Relaxed structures: Pm-3m ZrRu(110) on Ia-3 La2O3(110)

6 cells of ZrRu(110) on 1 of La2O3(110), with [2-2-1] along [1-1-1]; the film is strained by +0.5% and +0.5% in the plane and −0.5% along its normal. The learned potential PET-MAD placed the film on the substrate, for up to three pairs of terminations. DFT then relaxed up to 6 Å on each side of the interface, with the rest of the substrate held and the rest of the film rigid, and the same atoms of each slab alone.

The interface (40 La, 60 O, 30 Ru and 30 Zr atoms), relaxed in r2SCAN+rVV10:
160
Lattice="9.8162 0 0 -3.2721 9.2548 0 0 0 43.2" pbc="T T F"
O 5.573 0.933 6.826
La 1.867 5.608 6.776
O 5.866 8.563 6.872
La 4.71 3.201 7.016
O 4.21 5.542 6.959
La -1.835 7.83 6.983
O -0.43 5.976 7.066
La 7.859 1.274 7.178
O 2.182 3.456 7.179
O 6.941 3.511 7.273
O -0.828 9.176 8.492
La 4.751 7.072 8.574
O 2.235 6.875 8.656
O -0.577 2.401 8.801
La -1.573 4.601 8.796
La 1.604 9.248 8.848
O 7.155 6.83 8.897
O 7.274 0.117 9.144
La 1.767 2.192 9.109
O 4.268 2.349 9.129
O 7.106 3.474 10.72
O 4.337 5.976 10.709
La -1.453 7.955 10.687
O -0.543 5.659 10.83
La 8.341 1.429 10.885
La 1.822 6.041 10.886
O 0.886 0.883 11.037
O 2.224 3.686 10.958
O 0.866 8.359 11.022
La 4.739 3.617 11.095
La 7.994 4.759 12.638
O 4.167 9.246 12.566
O -2.488 7.166 12.656
O 4.056 2.019 12.777
La 1.636 2.314 12.867
La 4.908 6.941 12.867
O -0.784 2.609 12.956
O 2.488 6.716 13.077
La 1.822 9.123 13.095
O 5.649 4.636 13.167
La 8.367 1.025 14.642
O 2.377 3.726 14.713
O -0.895 5.52 14.728
O 1.041 0.953 14.803
La 4.722 3.207 14.87
La -1.823 7.834 14.87
O 0.551 8.241 14.938
O 5.993 1.169 15.028
O 5.503 7.937 15.013
La 1.45 5.916 15.099
La 1.45 2.446 16.646
O 5.76 4.558 16.574
O 8.775 2.271 16.663
O 2.721 7.071 16.785
La 4.908 0 16.874
La -1.636 4.627 16.874
O 3.823 2.184 16.964
La 5.095 6.809 17.102
O -2.231 6.984 17.085
O 0.784 4.697 17.174
La 5.095 3.339 18.649
O 1.041 1.318 18.735
O 0.551 8.085 18.72
O 5.993 1.014 18.81
La 8.367 1.421 18.878
La 1.822 6.048 18.878
O 5.503 8.302 18.946
O 7.439 3.735 19.021
O 4.167 5.529 19.035
La -1.823 8.23 19.106
O 0.887 4.629 20.574
La 4.706 0.146 20.704
La 1.66 2.31 20.834
O 4.135 2.558 20.761
O 7.338 6.641 20.805
La 4.919 6.918 20.835
O 2.5 7.264 21.002
O 9.043 2.097 21.127
La -1.439 4.497 21.102
O -0.926 9.243 21.099
O 4.364 5.545 22.719
La 1.834 5.682 22.681
O 5.653 8.412 22.681
O 5.612 0.891 22.869
O 2.294 3.414 22.893
La -1.825 7.84 22.899
La 4.761 3.223 23.021
O 7.109 3.566 22.959
La 7.92 1.282 23.128
O -0.546 5.831 23.064
O 2.618 0.208 23.989
La 4.719 7.195 24.476
La 1.792 2.231 24.743
O -0.507 2.15 24.781
O 2.444 6.705 24.791
La -1.567 4.509 24.87
La 1.391 8.922 24.913
O 6.823 6.462 25.14
O 7.12 0.498 25.642
O 4.246 2.169 25.783
Zr 9.155 1.548 26.895
Zr 2.613 6.123 26.885
Zr 5.994 1.629 27.105
Zr 6.016 6.172 27.165
Ru 4.352 4.007 27.277
Zr 2.755 1.578 27.425
Ru 1.008 3.821 27.411
Ru 4.258 8.335 27.358
Ru -2.159 8.688 27.395
Ru 7.6 3.876 27.462
Zr -0.514 6.194 27.489
Ru 1.04 8.454 27.509
Zr 5.948 8.54 29.445
Ru 7.566 1.542 29.526
Zr 2.693 3.945 29.486
Zr 5.939 3.881 29.518
Ru 4.328 6.183 29.53
Zr 2.717 8.481 29.517
Ru 1.043 1.562 29.596
Ru 4.332 1.589 29.554
Zr -0.58 3.781 29.561
Ru 1.035 6.183 29.572
Ru 7.586 6.202 29.57
Zr -0.605 8.52 29.605
Zr 2.692 1.56 31.826
Zr 5.964 1.56 31.826
Zr 9.236 1.56 31.826
Ru 1.056 3.873 31.826
Ru 4.328 3.873 31.826
Ru 7.6 3.873 31.826
Zr -0.58 6.187 31.826
Zr 2.692 6.187 31.826
Zr 5.964 6.187 31.826
Ru -2.216 8.501 31.826
Ru 1.056 8.501 31.826
Ru 4.328 8.501 31.826
Ru 1.055 1.558 34.136
Ru 4.327 1.558 34.136
Ru 7.599 1.558 34.136
Ru 1.055 6.185 34.136
Ru 4.327 6.185 34.136
Ru 7.599 6.185 34.136
Zr -0.574 3.874 34.154
Zr 2.698 3.874 34.154
Zr 5.97 3.874 34.154
Zr -0.574 8.502 34.154
Zr 2.698 8.502 34.154
Zr 5.97 8.502 34.154
Ru 1.063 3.87 36.212
Ru 4.335 3.87 36.212
Ru 7.607 3.87 36.212
Ru -2.209 8.498 36.212
Ru 1.063 8.498 36.212
Ru 4.335 8.498 36.212
Zr 2.698 1.56 36.452
Zr 5.971 1.56 36.452
Zr 9.243 1.56 36.452
Zr -0.574 6.188 36.452
Zr 2.698 6.188 36.452
Zr 5.971 6.188 36.452

The strained slab of Pm-3m ZrRu(110) alone (30 Ru and 30 Zr atoms), relaxed in r2SCAN+rVV10:
60
Lattice="9.8162 0 0 -3.2721 9.2548 0 0 0 22.4" pbc="T T F"
Zr 2.688 1.569 6.617
Zr 5.961 1.571 6.618
Zr 9.232 1.572 6.617
Zr -0.582 6.2 6.617
Zr 2.689 6.199 6.616
Zr 5.961 6.199 6.617
Ru 1.052 3.881 6.819
Ru 4.324 3.882 6.819
Ru 7.596 3.879 6.819
Ru -2.22 8.508 6.819
Ru 1.052 8.504 6.819
Ru 4.324 8.509 6.819
Ru 1.05 1.57 8.915
Ru 4.322 1.569 8.915
Ru 7.594 1.57 8.916
Zr -0.585 3.884 8.898
Zr 2.687 3.884 8.898
Zr 5.959 3.884 8.898
Ru 1.05 6.197 8.916
Ru 4.322 6.197 8.916
Ru 7.594 6.197 8.916
Zr -0.585 8.511 8.899
Zr 2.687 8.51 8.898
Zr 5.959 8.511 8.898
Zr 2.686 1.57 11.201
Zr 5.958 1.57 11.201
Zr 9.23 1.57 11.201
Ru 1.05 3.884 11.201
Ru 4.322 3.884 11.201
Ru 7.594 3.884 11.201
Zr -0.586 6.197 11.201
Zr 2.686 6.197 11.201
Zr 5.958 6.197 11.201
Ru -2.222 8.511 11.201
Ru 1.05 8.511 11.201
Ru 4.322 8.511 11.201
Ru 1.049 1.568 13.511
Ru 4.321 1.568 13.511
Ru 7.593 1.568 13.511
Zr -0.58 3.884 13.528
Zr 2.692 3.884 13.528
Zr 5.964 3.884 13.528
Ru 1.049 6.195 13.511
Ru 4.321 6.195 13.511
Ru 7.593 6.195 13.511
Zr -0.58 8.511 13.528
Zr 2.692 8.511 13.528
Zr 5.964 8.511 13.528
Ru 1.057 3.88 15.587
Ru 4.329 3.88 15.587
Ru 7.601 3.88 15.587
Ru -2.215 8.508 15.587
Ru 1.057 8.508 15.587
Ru 4.329 8.508 15.587
Zr 2.692 1.57 15.826
Zr 5.965 1.57 15.826
Zr 9.237 1.57 15.826
Zr -0.58 6.198 15.826
Zr 2.692 6.198 15.826
Zr 5.965 6.198 15.826

The interface (40 La, 60 O, 30 Ru and 30 Zr atoms), relaxed in r2SCAN+rVV10:
160
Lattice="9.8162 0 0 -3.2721 9.2548 0 0 0 43.2" pbc="T T F"
O 0.89 4.561 6.726
La 4.711 0.272 6.782
O 4.1 2.507 6.794
O 7.115 6.402 6.926
La 1.665 2.4 7.014
La 4.948 6.988 6.987
O 2.652 7.501 7.006
La -1.365 4.477 7.173
O 2.568 0.045 7.338
O -0.659 2.122 7.263
La 1.816 5.771 8.503
O 4.325 5.663 8.71
O 5.628 8.332 8.669
O 5.627 0.937 8.756
La -1.796 7.83 8.793
La 4.753 3.272 8.889
O 2.262 3.368 9.034
O 7.13 3.611 8.985
O -0.551 5.779 8.986
La 8.031 1.32 9.1
O 2.236 6.903 10.649
O -0.788 9.168 10.584
La 4.723 7.082 10.681
O -0.532 2.456 10.807
La 4.898 0.006 10.887
La -1.616 4.638 10.887
O 7.094 6.813 10.937
La 1.826 2.185 11.098
O 4.312 2.358 11.097
O 7.343 0.053 11.18
La -1.45 7.966 12.638
O 7.095 3.458 12.709
O 4.314 5.945 12.724
O -0.551 5.642 12.799
La 8.367 1.421 12.867
O 2.231 3.675 12.935
La 1.822 6.048 12.867
O 0.895 0.901 13.024
O 0.895 8.362 13.01
La 4.722 3.602 13.095
La 7.994 4.759 14.642
O 4.167 9.246 14.57
O -2.488 7.166 14.66
O 4.056 2.019 14.781
La 1.636 2.314 14.871
La 4.908 6.941 14.871
O -0.784 2.609 14.96
O 2.488 6.716 15.081
La 1.822 9.123 15.099
O 5.649 4.636 15.171
La 8.367 1.025 16.646
O 2.377 3.726 16.717
O -0.895 5.52 16.732
O 1.041 0.953 16.806
La 4.722 3.207 16.874
La -1.823 7.834 16.874
O 0.551 8.241 16.942
O 5.993 1.169 17.032
O 5.503 7.937 17.017
La 1.45 5.916 17.103
La 1.45 2.446 18.65
O 5.76 4.558 18.578
O 8.775 2.271 18.667
O 2.721 7.071 18.788
La 4.908 0 18.878
La -1.636 4.627 18.878
O 3.823 2.184 18.968
La 5.095 6.809 19.106
O -2.231 6.984 19.089
O 0.784 4.697 19.178
O 6.004 0.989 20.737
O 0.995 1.272 20.694
La 5.144 3.318 20.679
O 0.545 8.053 20.713
La 8.33 1.446 20.884
La 1.851 6.039 20.859
O 4.194 5.494 21.027
O 7.507 3.822 21.115
La -1.828 8.224 21.098
O 5.528 8.251 21.068
O 3.936 2.52 22.549
La 4.735 0.033 22.619
O 0.888 4.743 22.625
La 1.638 2.362 22.773
O 7.407 6.649 22.899
La 4.992 6.754 22.91
O 2.647 7.23 22.886
O -0.71 2.274 22.998
O 2.303 0.064 23.185
La -1.266 4.627 23.326
O 6.113 1.301 23.912
La 2.178 5.737 24.683
La 8.137 1.249 24.773
La -1.941 7.969 24.846
La 4.497 2.693 24.902
O 4.905 5.054 24.893
O 5.222 8.169 24.896
O 1.987 3.353 24.977
O -0.134 6.303 24.994
O 6.98 3.292 25.933
Zr 5.737 4.893 26.873
Zr 1.365 3.197 26.95
Zr 4.672 7.971 26.979
Zr 0.091 6.317 27.104
Ru -1.286 4.016 27.395
Ru 2.845 5.622 27.418
Ru 1.9 8.765 27.432
Zr 2.46 0.212 27.502
Ru -0.287 0.913 27.487
Zr 6.747 1.794 27.502
Ru -2.495 7.124 27.505
Ru 4.054 2.524 27.556
Zr 3.495 4.103 29.544
Zr 7.851 5.554 29.536
Zr 2.422 7.15 29.484
Ru 7.331 0.183 29.634
Ru 1.895 1.728 29.617
Zr -0.786 2.525 29.554
Ru 6.233 3.29 29.618
Ru 0.764 4.811 29.576
Ru 5.134 6.349 29.56
Ru -0.315 7.893 29.619
Zr 6.711 8.643 29.609
Zr 4.61 0.951 29.653
Zr 2.413 0.194 31.862
Ru -0.314 0.966 31.862
Zr 6.775 1.737 31.862
Ru 4.049 2.508 31.862
Zr 1.322 3.279 31.862
Ru -1.405 4.051 31.862
Zr 5.685 4.822 31.862
Ru 2.958 5.593 31.862
Zr 0.231 6.364 31.862
Ru -2.495 7.136 31.862
Zr 4.594 7.907 31.862
Ru 1.867 8.678 31.862
Ru 7.319 0.193 34.172
Zr 4.593 0.972 34.189
Ru 1.866 1.736 34.172
Zr -0.861 2.514 34.189
Ru 6.229 3.278 34.172
Zr 3.502 4.056 34.189
Ru 0.775 4.821 34.172
Zr -1.952 5.599 34.189
Ru 5.138 6.363 34.172
Zr 2.411 7.142 34.189
Ru -0.316 7.906 34.172
Zr -3.042 8.684 34.189
Ru -0.319 0.971 36.247
Ru 4.043 2.514 36.247
Ru -1.41 4.056 36.247
Ru 2.953 5.598 36.247
Ru -2.501 7.141 36.247
Ru 1.862 8.684 36.247
Zr 2.411 0.201 36.487
Zr 6.774 1.743 36.487
Zr 1.32 3.286 36.487
Zr 5.683 4.828 36.487
Zr 0.23 6.371 36.487
Zr 4.592 7.913 36.487
